Relaxed structures: InAs/AlAs0.375Sb0.625 on InP(001)

Each layer is strained to the substrate's lattice, and an alloy is one quasirandom cell.

A superlattice of the two layers (Al24As35In24Sb13), relaxed in r2SCAN:
96
Lattice="8.3226 0 0 0 8.3226 0 0 0 37.099" pbc="T T T"
In 4.131 0.009 0.678
In 0.031 0.069 0.747
In 0.031 4.092 0.747
In 4.131 4.152 0.678
As 2.101 0.016 2.331
As 6.224 0.015 2.269
As 2.101 4.146 2.331
As 6.224 4.146 2.269
In 2.101 2.081 3.929
In 6.22 2.081 3.885
In 2.083 6.242 3.895
In 6.242 6.242 3.854
As 4.172 2.081 5.512
As 8.311 2.081 5.472
As 4.173 6.242 5.471
As 8.313 6.242 5.467
In 4.164 4.172 7.078
In 8.32 4.162 7.063
In 4.164 8.312 7.078
In 8.32 8.322 7.063
As 2.077 4.164 8.662
As 6.246 4.164 8.66
As 2.077 8.32 8.662
As 6.246 8.32 8.66
In 6.243 2.081 10.243
In 6.243 6.242 10.247
In 2.08 2.081 10.255
In 2.08 6.242 10.258
As 4.171 2.081 11.841
As 8.315 2.081 11.842
As 4.17 6.242 11.842
As 8.314 6.242 11.838
In 4.181 0.001 13.433
In 4.181 4.161 13.433
In 8.305 4.165 13.428
In 8.305 8.319 13.428
As 2.079 4.167 14.984
As 2.079 8.317 14.984
As 6.247 4.167 15.056
As 6.247 8.317 15.056
In 2.064 2.081 16.548
In 6.257 2.081 16.646
In 2.085 6.242 16.569
In 6.244 6.242 16.666
As 0.05 2.081 18.228
As 4.112 2.081 18.178
As 0.053 6.242 18.229
As 4.116 6.242 18.228
Al 4.055 0.024 19.551
Al 4.055 4.137 19.551
Al 0.118 4.163 19.585
Al 0.118 8.321 19.585
Sb 6.232 0.018 21.045
Sb 6.232 4.144 21.045
As 2.102 0.016 21.067
As 2.102 4.145 21.067
Al 2.158 6.242 22.434
Al 2.093 2.081 22.5
Al 6.137 6.242 22.603
Al 6.241 2.081 22.666
As 0.041 2.081 23.965
As 4.127 2.081 23.969
Sb 0.029 6.242 24.03
As 4.106 6.242 23.979
Al 4.141 0.005 25.36
Al 4.141 4.156 25.36
Al 0.013 0.137 25.483
Al 0.013 4.025 25.483
Sb 2.119 0.046 27.036
Sb 6.199 0.044 27.034
Sb 2.119 4.115 27.036
Sb 6.199 4.118 27.034
Al 2.082 6.242 28.563
Al 6.244 6.242 28.605
Al 2.196 2.081 28.693
Al 6.109 2.081 28.728
Sb 0.02 2.081 30.195
As 4.123 2.081 30.21
Sb 0.032 6.242 30.202
Sb 4.134 6.242 30.197
Al 4.064 0.112 31.698
Al 4.064 4.049 31.698
Al 0.117 0.006 31.814
Al 0.117 4.156 31.814
As 2.131 0.038 33.247
Sb 6.212 0.04 33.244
As 2.131 4.123 33.247
Sb 6.212 4.121 33.244
Al 2.199 6.242 34.589
Al 2.094 2.081 34.712
Al 6.094 6.242 34.776
Al 6.253 2.081 34.899
Sb 0.034 6.242 36.115
As 0.057 2.081 36.162
As 4.125 2.081 36.16
As 4.094 6.242 36.168
